Relaxed structures from a DFT study of Mo((CH3)3CN)2Cl adsorbed on Mo(110)

They can include metastable forms and reference structures, such as a clean host or a free molecule. Learned potentials proposed many of the starting structures, and made any amorphous part.

A slab (C8ClH18Mo101N2), relaxed in rev-vdW-DF2 with the first 50 atoms held:
130
Lattice="13.6343 0 0 -4.5448 12.8545 0 0 0 25" pbc="T T F"
Mo 0 0 6
Mo 2.727 0 6
Mo 5.454 0 6
Mo 8.181 0 6
Mo 10.907 0 6
Mo -0.909 2.571 6
Mo 1.818 2.571 6
Mo 4.545 2.571 6
Mo 7.272 2.571 6
Mo 9.998 2.571 6
Mo -1.818 5.142 6
Mo 0.909 5.142 6
Mo 3.636 5.142 6
Mo 6.363 5.142 6
Mo 9.089 5.142 6
Mo -2.727 7.713 6
Mo 0 7.713 6
Mo 2.727 7.713 6
Mo 5.454 7.713 6
Mo 8.181 7.713 6
Mo -3.636 10.284 6
Mo -0.909 10.284 6
Mo 1.818 10.284 6
Mo 4.545 10.284 6
Mo 7.272 10.284 6
Mo 0.909 1.286 8.226
Mo 3.636 1.286 8.226
Mo 6.363 1.286 8.226
Mo 9.089 1.286 8.226
Mo 11.816 1.286 8.226
Mo 0 3.856 8.226
Mo 2.727 3.856 8.226
Mo 5.454 3.856 8.226
Mo 8.181 3.856 8.226
Mo 10.907 3.856 8.226
Mo -0.909 6.427 8.226
Mo 1.818 6.427 8.226
Mo 4.545 6.427 8.226
Mo 7.272 6.427 8.226
Mo 9.999 6.427 8.226
Mo -1.818 8.998 8.226
Mo 0.909 8.998 8.226
Mo 3.636 8.998 8.226
Mo 6.363 8.998 8.226
Mo 9.089 8.998 8.226
Mo -2.727 11.569 8.226
Mo 0 11.569 8.226
Mo 2.727 11.569 8.226
Mo 5.454 11.569 8.226
Mo 8.181 11.569 8.226
Mo -0.894 2.577 10.428
Mo 1.844 2.607 10.435
Mo 4.56 2.579 10.428
Mo 7.275 2.563 10.448
Mo 6.364 5.136 10.45
Mo -2.721 7.716 10.446
Mo 2.726 7.731 10.444
Mo 4.526 10.273 10.435
Mo 7.241 10.257 10.428
Mo 9.972 10.273 10.438
Mo 2.719 0.015 10.473
Mo 5.446 0.003 10.463
Mo 13.632 0.001 10.479
Mo 10.012 2.557 10.473
Mo 9.093 5.136 10.451
Mo 11.815 5.134 10.459
Mo 0.909 5.155 10.469
Mo 3.634 5.159 10.468
Mo 0.001 7.716 10.457
Mo 5.446 7.699 10.458
Mo 8.184 7.698 10.453
Mo -0.926 10.3 10.47
Mo 1.813 10.292 10.451
Mo 6.371 12.84 10.477
Mo 3.644 12.852 10.464
Mo 6.324 1.291 12.585
Mo 9.011 1.344 12.622
Mo 0.957 1.414 12.631
Mo 2.8 3.842 12.591
Mo 5.45 3.844 12.589
Mo 10.918 3.841 12.601
Mo -0.045 3.906 12.634
Mo 8.174 3.863 12.59
Mo 4.565 6.432 12.583
Mo 7.274 6.406 12.604
Mo 9.983 6.417 12.602
Mo -0.985 6.485 12.588
Mo 1.794 6.465 12.635
Mo -1.825 9.029 12.606
Mo 0.907 8.982 12.592
Mo 3.64 9.012 12.581
Mo 6.362 8.97 12.557
Mo 9.112 8.967 12.594
Mo 0.079 11.517 12.621
Mo 2.767 11.565 12.585
Mo 3.616 1.253 12.657
Mo 11.807 1.264 12.71
Mo 8.117 11.419 12.662
Mo -2.721 11.588 12.707
Mo 5.458 11.601 12.654
N 2.193 0.318 14.157
N 6.891 12.531 14.156
Mo 13.632 0.003 14.338
Cl 1.495 4.763 14.541
H 8.869 0.446 14.834
H 0.213 12.378 14.829
H 10.044 1.753 15.299
H 4.157 1.966 15.307
H 4.925 10.862 15.28
H -0.969 11.068 15.276
C 2.819 0.25 15.534
C -0.593 12.071 15.539
C 6.264 12.573 15.533
C 9.671 0.745 15.551
H 6.56 10.439 15.849
H 2.534 2.374 15.915
C 5.754 11.186 15.934
C 3.338 1.625 15.963
H 12.346 1.115 16.228
H -3.281 11.712 16.196
H 9.186 0.793 16.539
H -0.108 12.012 16.527
C -2.785 12.644 16.543
C 11.862 0.169 16.554
H 1.018 0.586 16.723
H 8.07 12.233 16.716
H 3.722 1.584 16.995
H 5.385 11.195 16.972
H 11.406 0.377 17.535
H -2.334 12.407 17.52

A slab (C8ClH18Mo101N2), relaxed in rev-vdW-DF2 with the first 50 atoms held:
130
Lattice="13.6343 0 0 -4.5448 12.8545 0 0 0 25" pbc="T T F"
Mo 0 0 6
Mo 2.727 0 6
Mo 5.454 0 6
Mo 8.181 0 6
Mo 10.907 0 6
Mo -0.909 2.571 6
Mo 1.818 2.571 6
Mo 4.545 2.571 6
Mo 7.272 2.571 6
Mo 9.998 2.571 6
Mo -1.818 5.142 6
Mo 0.909 5.142 6
Mo 3.636 5.142 6
Mo 6.363 5.142 6
Mo 9.089 5.142 6
Mo -2.727 7.713 6
Mo 0 7.713 6
Mo 2.727 7.713 6
Mo 5.454 7.713 6
Mo 8.181 7.713 6
Mo -3.636 10.284 6
Mo -0.909 10.284 6
Mo 1.818 10.284 6
Mo 4.545 10.284 6
Mo 7.272 10.284 6
Mo 0.909 1.286 8.226
Mo 3.636 1.286 8.226
Mo 6.363 1.286 8.226
Mo 9.089 1.286 8.226
Mo 11.816 1.286 8.226
Mo 0 3.856 8.226
Mo 2.727 3.856 8.226
Mo 5.454 3.856 8.226
Mo 8.181 3.856 8.226
Mo 10.907 3.856 8.226
Mo -0.909 6.427 8.226
Mo 1.818 6.427 8.226
Mo 4.545 6.427 8.226
Mo 7.272 6.427 8.226
Mo 9.999 6.427 8.226
Mo -1.818 8.998 8.226
Mo 0.909 8.998 8.226
Mo 3.636 8.998 8.226
Mo 6.363 8.998 8.226
Mo 9.089 8.998 8.226
Mo -2.727 11.569 8.226
Mo 0 11.569 8.226
Mo 2.727 11.569 8.226
Mo 5.454 11.569 8.226
Mo 8.181 11.569 8.226
Mo 1.84 2.602 10.428
Mo 4.563 2.579 10.433
Mo 7.272 2.567 10.447
Mo 9.088 5.139 10.441
Mo 0.919 5.155 10.444
Mo -2.724 7.714 10.442
Mo 8.181 7.699 10.45
Mo 4.527 10.275 10.433
Mo 7.243 10.259 10.426
Mo 9.977 10.269 10.435
Mo 2.717 0.014 10.475
Mo 5.447 0.001 10.462
Mo 8.192 -0.001 10.461
Mo 13.626 0.002 10.485
Mo -0.884 2.579 10.462
Mo 10.021 2.557 10.488
Mo 6.361 5.141 10.452
Mo 11.817 5.133 10.466
Mo 3.64 5.152 10.456
Mo -0.004 7.712 10.457
Mo 2.725 7.715 10.458
Mo 5.447 7.702 10.456
Mo -0.92 10.296 10.469
Mo 1.817 10.289 10.453
Mo 6.378 12.837 10.484
Mo 3.65 1.252 12.645
Mo 6.327 1.289 12.59
Mo 9.01 1.336 12.604
Mo 0.004 3.847 12.636
Mo 5.445 3.839 12.586
Mo 2.718 3.882 12.56
Mo 8.164 3.864 12.594
Mo 10.817 3.913 12.623
Mo 1.822 6.444 12.602
Mo 4.541 6.426 12.594
Mo 7.266 6.405 12.601
Mo 10.002 6.43 12.597
Mo -0.909 6.457 12.573
Mo -1.817 9.022 12.605
Mo 0.92 8.993 12.591
Mo 3.646 9.014 12.593
Mo 6.356 8.962 12.551
Mo 9.118 8.954 12.584
Mo 8.133 11.415 12.65
Mo 0.095 11.509 12.635
Mo 2.77 11.562 12.583
Mo 1.006 1.392 12.657
Mo -2.688 11.559 12.699
Mo 5.474 11.618 12.653
Mo 11.833 1.249 12.789
N 2.227 0.278 14.153
N 6.92 12.458 14.174
Mo -4.493 12.79 14.342
Cl 12.101 3.174 14.6
H 0.267 12.421 14.814
H 8.894 0.271 14.914
H 4.15 1.986 15.286
H 5.011 10.691 15.259
H -0.874 11.079 15.278
C 2.858 0.238 15.527
H 10.007 1.586 15.452
C -0.524 12.094 15.532
C 9.683 0.551 15.645
C 6.314 12.423 15.561
H 6.671 10.284 15.765
C 3.333 1.635 15.94
H 2.507 2.36 15.865
C 5.849 11.004 15.905
H -3.192 11.653 16.203
H 12.38 0.958 16.318
H -0.03 12.052 16.516
C -2.728 12.604 16.542
H 9.211 0.519 16.64
C 7.37 12.844 16.591
H 1.047 0.521 16.72
H 8.137 12.059 16.706
H 3.705 1.624 16.977
H 5.508 10.955 16.952
H -2.266 12.39 17.519
H 11.464 0.136 17.586

A slab (C8ClH18Mo101N2), relaxed in rev-vdW-DF2 with the first 50 atoms held:
130
Lattice="13.6343 0 0 -4.5448 12.8545 0 0 0 25" pbc="T T F"
Mo 0 0 6
Mo 2.727 0 6
Mo 5.454 0 6
Mo 8.181 0 6
Mo 10.907 0 6
Mo -0.909 2.571 6
Mo 1.818 2.571 6
Mo 4.545 2.571 6
Mo 7.272 2.571 6
Mo 9.998 2.571 6
Mo -1.818 5.142 6
Mo 0.909 5.142 6
Mo 3.636 5.142 6
Mo 6.363 5.142 6
Mo 9.089 5.142 6
Mo -2.727 7.713 6
Mo 0 7.713 6
Mo 2.727 7.713 6
Mo 5.454 7.713 6
Mo 8.181 7.713 6
Mo -3.636 10.284 6
Mo -0.909 10.284 6
Mo 1.818 10.284 6
Mo 4.545 10.284 6
Mo 7.272 10.284 6
Mo 0.909 1.286 8.226
Mo 3.636 1.286 8.226
Mo 6.363 1.286 8.226
Mo 9.089 1.286 8.226
Mo 11.816 1.286 8.226
Mo 0 3.856 8.226
Mo 2.727 3.856 8.226
Mo 5.454 3.856 8.226
Mo 8.181 3.856 8.226
Mo 10.907 3.856 8.226
Mo -0.909 6.427 8.226
Mo 1.818 6.427 8.226
Mo 4.545 6.427 8.226
Mo 7.272 6.427 8.226
Mo 9.999 6.427 8.226
Mo -1.818 8.998 8.226
Mo 0.909 8.998 8.226
Mo 3.636 8.998 8.226
Mo 6.363 8.998 8.226
Mo 9.089 8.998 8.226
Mo -2.727 11.569 8.226
Mo 0 11.569 8.226
Mo 2.727 11.569 8.226
Mo 5.454 11.569 8.226
Mo 8.181 11.569 8.226
Mo 8.181 0.011 10.447
Mo 4.521 2.545 10.422
Mo 7.245 2.565 10.423
Mo 3.629 5.111 10.436
Mo -2.715 7.717 10.447
Mo 8.195 7.725 10.441
Mo 1.824 10.279 10.45
Mo 0.909 12.836 10.442
Mo 0 0.003 10.458
Mo 10.902 0.001 10.451
Mo 1.802 2.568 10.456
Mo 9.984 2.586 10.469
Mo 12.721 2.576 10.451
Mo 0.922 5.138 10.458
Mo 6.371 5.144 10.491
Mo 11.812 5.142 10.467
Mo 9.079 5.167 10.487
Mo -0.002 7.708 10.452
Mo 2.743 7.705 10.465
Mo 5.47 7.707 10.486
Mo -3.63 10.291 10.454
Mo -0.907 10.279 10.459
Mo 4.537 10.286 10.456
Mo 7.27 10.294 10.453
Mo -1.823 12.846 10.463
Mo 3.634 1.25 12.534
Mo 0.902 1.284 12.599
Mo 6.393 1.258 12.579
Mo 9.088 1.316 12.589
Mo 11.817 1.278 12.59
Mo 5.414 3.741 12.594
Mo 10.989 3.805 12.627
Mo 0.031 3.859 12.602
Mo -0.919 6.433 12.581
Mo 1.862 6.436 12.591
Mo 9.983 6.409 12.645
Mo -1.814 8.985 12.596
Mo 0.9 8.995 12.587
Mo 9.119 9.032 12.56
Mo 6.378 9.058 12.592
Mo -0.003 11.548 12.599
Mo -2.73 11.565 12.602
Mo 2.726 11.593 12.593
Mo 5.459 11.589 12.585
Mo 8.185 11.588 12.598
Mo 2.698 3.912 12.664
Mo 8.181 3.895 12.688
Mo 4.552 6.464 12.658
Mo 3.573 9.077 12.652
Mo 7.333 6.577 12.776
N 8.493 5.312 14.252
N 5.692 6.958 14.328
Mo 6.414 5.021 14.504
H 4.611 9.547 14.609
H 11.115 4.442 14.767
Cl 4.149 3.799 14.882
H 3.322 8.234 14.867
H 9.886 3.158 15.21
H 10.708 6.793 15.219
C 4.223 8.737 15.285
H 6.99 9.113 15.413
C 10.311 4.135 15.487
C 9.236 5.222 15.568
C 5.323 7.711 15.578
C 9.894 6.556 15.929
H 9.179 7.387 15.89
H 3.826 6.259 16.232
C 6.538 8.437 16.16
H 3.901 9.266 16.195
H 7.697 3.874 16.362
H 10.84 4.028 16.448
H 7.31 7.725 16.48
C 4.743 6.73 16.613
C 8.232 4.805 16.654
H 7.51 5.609 16.872
H 5.453 5.928 16.88
H 10.336 6.509 16.937
H 6.243 9.038 17.034
H 4.504 7.267 17.543
H 8.741 4.572 17.602

A slab (C8ClH18Mo101N2), relaxed in rev-vdW-DF2 with the first 50 atoms held:
130
Lattice="13.6343 0 0 -4.5448 12.8545 0 0 0 25" pbc="T T F"
Mo 0 0 6
Mo 2.727 0 6
Mo 5.454 0 6
Mo 8.181 0 6
Mo 10.907 0 6
Mo -0.909 2.571 6
Mo 1.818 2.571 6
Mo 4.545 2.571 6
Mo 7.272 2.571 6
Mo 9.998 2.571 6
Mo -1.818 5.142 6
Mo 0.909 5.142 6
Mo 3.636 5.142 6
Mo 6.363 5.142 6
Mo 9.089 5.142 6
Mo -2.727 7.713 6
Mo 0 7.713 6
Mo 2.727 7.713 6
Mo 5.454 7.713 6
Mo 8.181 7.713 6
Mo -3.636 10.284 6
Mo -0.909 10.284 6
Mo 1.818 10.284 6
Mo 4.545 10.284 6
Mo 7.272 10.284 6
Mo 0.909 1.286 8.226
Mo 3.636 1.286 8.226
Mo 6.363 1.286 8.226
Mo 9.089 1.286 8.226
Mo 11.816 1.286 8.226
Mo 0 3.856 8.226
Mo 2.727 3.856 8.226
Mo 5.454 3.856 8.226
Mo 8.181 3.856 8.226
Mo 10.907 3.856 8.226
Mo -0.909 6.427 8.226
Mo 1.818 6.427 8.226
Mo 4.545 6.427 8.226
Mo 7.272 6.427 8.226
Mo 9.999 6.427 8.226
Mo -1.818 8.998 8.226
Mo 0.909 8.998 8.226
Mo 3.636 8.998 8.226
Mo 6.363 8.998 8.226
Mo 9.089 8.998 8.226
Mo -2.727 11.569 8.226
Mo 0 11.569 8.226
Mo 2.727 11.569 8.226
Mo 5.454 11.569 8.226
Mo 8.181 11.569 8.226
Mo 0.894 5.133 10.425
Mo 9.084 5.145 10.449
Mo 5.447 7.729 10.438
Mo 8.179 7.702 10.449
Mo 4.552 10.318 10.417
Mo 7.281 10.282 10.449
Mo 2.728 0.007 10.454
Mo 8.176 0.016 10.457
Mo 10.912 0.007 10.463
Mo 1.823 2.572 10.459
Mo 4.552 2.571 10.458
Mo 7.262 2.574 10.454
Mo 9.997 2.571 10.458
Mo 12.721 2.564 10.458
Mo 3.621 5.141 10.461
Mo 11.808 5.142 10.456
Mo 6.335 5.155 10.479
Mo -2.726 7.717 10.457
Mo 0.008 7.71 10.484
Mo 2.737 7.703 10.481
Mo -3.633 10.28 10.452
Mo -0.898 10.275 10.463
Mo 1.834 10.295 10.455
Mo 0.915 12.847 10.458
Mo -4.542 12.853 10.459
Mo 5.476 11.593 12.539
Mo 0.904 1.275 12.607
Mo 3.624 1.269 12.586
Mo 6.36 1.266 12.592
Mo 9.084 1.289 12.599
Mo 11.822 1.292 12.605
Mo 0.002 3.833 12.564
Mo 5.473 3.83 12.632
Mo 8.196 3.848 12.573
Mo 10.901 3.847 12.591
Mo 2.712 3.856 12.577
Mo -0.962 6.399 12.596
Mo 7.303 6.42 12.601
Mo 9.989 6.427 12.586
Mo -1.884 9.025 12.623
Mo 6.405 9.001 12.554
Mo 9.088 9.006 12.598
Mo 3.719 9.055 12.596
Mo -0.013 11.54 12.591
Mo -2.741 11.583 12.597
Mo 8.194 11.579 12.6
Mo 1.779 6.372 12.668
Mo 0.838 8.973 12.686
Mo 2.657 11.569 12.654
Mo 4.57 6.427 12.851
N 0.92 7.647 14.313
Mo 3.009 7.605 14.561
H 5.969 4.029 14.831
H -1.788 8.264 14.848
N 4.51 6.41 14.875
Cl 3.146 10.201 14.867
H -1.132 5.839 14.986
H 7.171 6.122 15.206
H 4.264 3.788 15.433
H -0.672 9.559 15.454
C 0.137 7.529 15.589
C -1.023 8.53 15.619
C 5.253 4.205 15.675
H 0.426 5.369 15.719
C -0.391 6.105 15.771
C 5.17 5.705 15.976
C 6.582 6.291 16.129
H 6.538 7.375 16.312
H 5.675 3.638 16.52
H -1.557 8.486 16.583
H -0.914 6.001 16.736
H 1.428 8.91 16.701
H 1.955 7.181 16.769
C 1.083 7.867 16.756
H 7.121 5.804 16.956
H 3.376 5.469 17.189
C 4.38 5.913 17.276
H 4.281 6.987 17.498
H 0.581 7.726 17.725
H 4.89 5.435 18.126
